Relaxed surfaces of NaMg4Ga (Pmma)

Miller indices refer to the conventional cell with roughly a = 8.4 Å, b = 4.3 Å, c = 7.6 Å. A slab's termination, or an adsorbate's site, needn't be the most stable one. Unless it was free, the lattice is the bulk crystal's, which may come from another functional.

A (102) slab (6 Ga, 24 Mg and 6 Na atoms), relaxed in r2SCAN with the first 15 atoms held:
36
Lattice="4.363 0 0 0 19.2671 0 0 0 25.5153" pbc="T T F"
Mg 2.182 12.619 10.877
Mg 0 18.133 11.024
Mg 2.182 4.381 11.171
Mg 2.182 15.949 11.552
Mg 2.182 9.615 12.153
Ga 0 11.412 12.21
Na 0 6.771 12.625
Mg 0 14.053 12.758
Na 0 2.067 12.89
Ga 0 16.694 13.305
Mg 2.182 18.491 13.362
Mg 2.182 12.157 13.963
Mg 2.182 4.458 14.344
Mg 0 9.973 14.491
Mg 2.182 15.487 14.638
Mg 2.182 1.63 7.624
Mg 2.182 4.766 8.139
Ga 0 0.291 8.692
Mg 2.182 17.856 8.867
Na 0 14.934 9.215
Mg 0 2.972 9.316
Na 0 9.886 9.558
Ga 0 5.691 9.674
Mg 2.182 7.296 10.065
Mg 2.182 1.093 10.626
Mg 2.182 7.764 14.897
Mg 2.182 1.495 15.582
Ga 0 3.282 15.648
Na 0 18.008 16.07
Mg 0 5.907 16.195
Na 0 13.181 16.308
Mg 2.182 10.273 16.663
Ga 0 8.575 16.839
Mg 2.182 4.058 17.425
Mg 0 1.707 17.828
Mg 2.182 7.199 17.899

A (101) slab (8 Ga, 32 Mg and 8 Na atoms), relaxed in r2SCAN:
48
Lattice="4.363 0 0 0 23.2705 0 0 0 26.3027" pbc="T T F"
Mg 0 19.928 7.501
Na 0 0.054 8.423
Na 0 11.489 8.482
Mg 2.182 6.284 8.597
Mg 2.182 17.908 8.576
Mg 2.182 14.717 8.996
Mg 2.182 3.12 9.065
Mg 2.182 20.885 9.639
Ga 0 7.609 9.745
Mg 2.182 9.246 9.703
Ga 0 19.175 10.117
Mg 0 4.939 10.305
Mg 0 16.499 10.27
Ga 0 13.808 10.473
Ga 0 2.237 10.553
Mg 2.182 12.079 10.99
Mg 2.182 0.513 11.058
Mg 2.182 6.79 11.663
Mg 2.182 18.372 11.679
Mg 2.182 15.026 12.032
Mg 2.182 3.5 12.104
Na 0 9.427 12.313
Na 0 21.173 12.363
Mg 0 13.079 13.107
Mg 0 1.557 13.195
Na 0 16.733 13.94
Na 0 5.209 13.99
Mg 2.182 11.136 14.199
Mg 2.182 22.881 14.27
Mg 2.182 7.846 14.64
Mg 2.182 19.534 14.623
Mg 2.182 14.123 15.245
Mg 2.182 2.558 15.313
Ga 0 12.399 15.749
Ga 0 0.828 15.829
Mg 0 9.697 15.997
Mg 0 21.408 16.033
Ga 0 18.731 16.186
Mg 2.182 5.39 16.599
Ga 0 7.027 16.558
Mg 2.182 17.022 16.663
Mg 2.182 11.516 17.238
Mg 2.182 23.19 17.307
Mg 2.182 8.352 17.705
Mg 2.182 19.999 17.727
Na 0 3.147 17.82
Na 0 14.582 17.879
Mg 0 17.979 18.801
